Relaxed structures from a DFT study of the reaction Mo(CO)6* → Mo(CO)5* + CO* on Mo(110) precovered with 11.4 O per nm²

They can include metastable forms and reference structures, such as a clean host or a free molecule. Learned potentials proposed many of the starting structures, and made any amorphous part.

A slab (Mo100O20), relaxed in rev-vdW-DF2 with the first 50 atoms held:
120
Lattice="13.6343 0 0 -4.5448 12.8545 0 0 0 25" pbc="T T F"
Mo 0 0 6
Mo 2.727 0 6
Mo 5.454 0 6
Mo 8.181 0 6
Mo 10.907 0 6
Mo -0.909 2.571 6
Mo 1.818 2.571 6
Mo 4.545 2.571 6
Mo 7.272 2.571 6
Mo 9.998 2.571 6
Mo -1.818 5.142 6
Mo 0.909 5.142 6
Mo 3.636 5.142 6
Mo 6.363 5.142 6
Mo 9.089 5.142 6
Mo -2.727 7.713 6
Mo 0 7.713 6
Mo 2.727 7.713 6
Mo 5.454 7.713 6
Mo 8.181 7.713 6
Mo -3.636 10.284 6
Mo -0.909 10.284 6
Mo 1.818 10.284 6
Mo 4.545 10.284 6
Mo 7.272 10.284 6
Mo 0.909 1.286 8.226
Mo 3.636 1.286 8.226
Mo 6.363 1.286 8.226
Mo 9.089 1.286 8.226
Mo 11.816 1.286 8.226
Mo 0 3.856 8.226
Mo 2.727 3.856 8.226
Mo 5.454 3.856 8.226
Mo 8.181 3.856 8.226
Mo 10.907 3.856 8.226
Mo -0.909 6.427 8.226
Mo 1.818 6.427 8.226
Mo 4.545 6.427 8.226
Mo 7.272 6.427 8.226
Mo 9.999 6.427 8.226
Mo -1.818 8.998 8.226
Mo 0.909 8.998 8.226
Mo 3.636 8.998 8.226
Mo 6.363 8.998 8.226
Mo 9.089 8.998 8.226
Mo -2.727 11.569 8.226
Mo 0 11.569 8.226
Mo 2.727 11.569 8.226
Mo 5.454 11.569 8.226
Mo 8.181 11.569 8.226
Mo 7.325 2.556 10.445
Mo 10.012 2.604 10.418
Mo 6.404 5.117 10.428
Mo 9.105 5.184 10.413
Mo 2.739 7.628 10.434
Mo -2.717 7.723 10.438
Mo 8.165 7.739 10.426
Mo 1.843 10.211 10.45
Mo 9.989 10.301 10.449
Mo 3.682 12.829 10.448
Mo 0.006 0.01 10.454
Mo 10.909 0.012 10.472
Mo 1.847 2.541 10.469
Mo 4.607 2.514 10.48
Mo -0.908 2.566 10.48
Mo -1.804 5.139 10.463
Mo 0.917 5.102 10.463
Mo 3.678 5.069 10.46
Mo 0.007 7.676 10.459
Mo 5.481 7.679 10.489
Mo -0.906 10.261 10.471
Mo 4.597 10.252 10.499
Mo 7.26 10.283 10.531
Mo -1.795 12.837 10.47
Mo 0.947 12.797 10.468
Mo 10.033 6.513 12.546
Mo 5.634 3.622 12.647
Mo 8.264 4.027 12.616
Mo 7.366 6.483 12.625
Mo 9.173 9.052 12.649
Mo 6.509 0.908 12.675
Mo 3.771 1.159 12.73
Mo 1.005 1.27 12.714
Mo 11.824 1.441 12.671
Mo 9.136 1.525 12.651
Mo 2.857 3.719 12.722
Mo 0.107 3.858 12.717
Mo 10.924 3.983 12.658
Mo 4.7 6.115 12.701
Mo 1.899 6.256 12.698
Mo -0.867 6.456 12.726
Mo 3.651 8.609 12.651
Mo 0.977 8.85 12.71
Mo -1.743 9.014 12.659
Mo 2.805 11.189 12.652
Mo 0.105 11.437 12.726
Mo -2.656 11.56 12.717
Mo 8.236 11.699 12.693
Mo 5.394 11.88 12.794
Mo 6.161 9.237 13.051
O 7.291 2.599 13.664
O 4.415 10.242 13.715
O 3.72 12.823 13.672
O 11.251 5.621 13.84
O 7.698 8.132 13.753
O 5.098 0.195 13.92
O 2.314 0.332 13.906
O 13.114 0.492 13.87
O 4.265 2.808 13.874
O 1.407 2.908 13.909
O 12.215 3.04 13.855
O 3.28 5.35 13.891
O 0.447 5.489 13.912
O 5.062 7.748 13.867
O 2.252 7.879 13.905
O -0.505 8.066 13.906
O 1.406 10.463 13.92
O -1.365 10.58 13.891
O 9.526 10.657 13.855
O 6.773 10.957 13.9
